Relaxed structures: GaSb/In0.625Al0.375As0.8125Sb0.1875 on In0.875Al0.125As(001)

Each layer is strained to the substrate's lattice, and an alloy is one quasirandom cell.

A superlattice of the two layers (Al9As19Ga24In15Sb29), relaxed in r2SCAN:
96
Lattice="8.5334 0 0 0 8.5334 0 0 0 36.4709" pbc="T T T"
Ga 8.532 0.051 0.782
Ga 4.238 4.304 0.817
Ga 4.266 8.483 0.768
Ga 0.029 4.201 0.869
Sb 6.389 4.268 2.347
Sb 2.136 8.521 2.326
Sb 6.396 8.523 2.324
Sb 2.146 4.27 2.401
Ga 2.16 2.11 3.89
Ga 6.374 2.124 3.873
Ga 2.125 6.416 3.904
Ga 6.408 6.401 3.883
Sb 8.53 2.126 5.402
Sb 4.271 6.405 5.427
Sb 8.528 6.405 5.438
Sb 4.271 2.122 5.451
Ga 8.532 0.008 6.966
Ga 0 4.258 6.959
Ga 4.267 4.271 6.973
Ga 4.27 8.525 6.984
Sb 6.405 -0.001 8.512
Sb 2.128 4.269 8.514
Sb 6.405 4.268 8.513
Sb 2.13 8.532 8.513
Ga 6.404 2.129 10.048
Ga 2.132 2.131 10.054
Ga 2.128 6.404 10.063
Ga 6.407 6.407 10.057
Sb 4.272 2.131 11.584
Sb 8.53 2.123 11.596
Sb 4.272 6.408 11.597
Sb 8.53 6.416 11.61
Ga 4.267 0.011 13.143
Ga 4.283 4.262 13.119
Ga 8.521 4.263 13.118
Ga 0 0.009 13.175
Sb 2.134 4.26 14.622
Sb 2.15 0.017 14.707
Sb 6.384 0.02 14.711
Sb 6.404 4.259 14.678
Ga 2.14 2.182 16.224
Ga 2.157 6.364 16.177
Ga 6.376 6.394 16.216
Ga 6.394 2.153 16.272
Sb 0.019 6.388 17.677
Sb 0.023 2.165 17.781
Sb 4.245 2.257 17.798
Sb 4.248 6.305 17.759
In 4.176 0.003 19.388
In 0.001 4.331 19.534
Al 4.257 4.298 19.487
In 0.119 8.494 19.456
As 6.264 4.362 20.942
As 2.262 4.363 20.951
Sb 6.387 8.46 21.036
As 2.177 8.45 21.075
Al 2.278 6.371 22.413
In 2.171 2.174 22.474
In 6.369 2.256 22.533
Al 6.242 6.278 22.488
Sb 0.01 6.276 23.824
As 0.016 2.249 23.994
As 4.244 6.378 23.964
As 4.254 2.139 24.071
Al 4.264 -0.001 25.34
Al 4.255 4.254 25.34
In 8.527 0.037 25.42
Al 0.011 4.202 25.445
As 2.168 4.231 26.676
As 6.366 4.231 26.683
As 2.273 0.026 26.794
As 6.252 0.027 26.798
In 2.264 6.346 28.212
In 6.261 6.358 28.234
In 2.187 2.185 28.334
In 6.343 2.17 28.358
As 0.015 2.167 29.841
Sb 0.008 6.398 29.775
As 4.249 6.259 29.915
As 4.249 2.266 29.962
In 4.199 8.52 31.294
In 0.105 0.073 31.409
Al 4.253 4.275 31.408
In 0.001 4.231 31.481
As 2.259 4.326 32.889
As 6.265 4.321 32.881
As 2.192 8.464 32.98
Sb 6.377 8.473 32.983
Al 2.25 6.369 34.304
In 2.183 2.153 34.424
Al 6.27 6.26 34.394
In 6.354 2.247 34.508
Sb 0.016 6.35 35.784
As 4.239 6.365 35.816
As 4.244 2.15 36.038
As 0.022 2.162 35.952
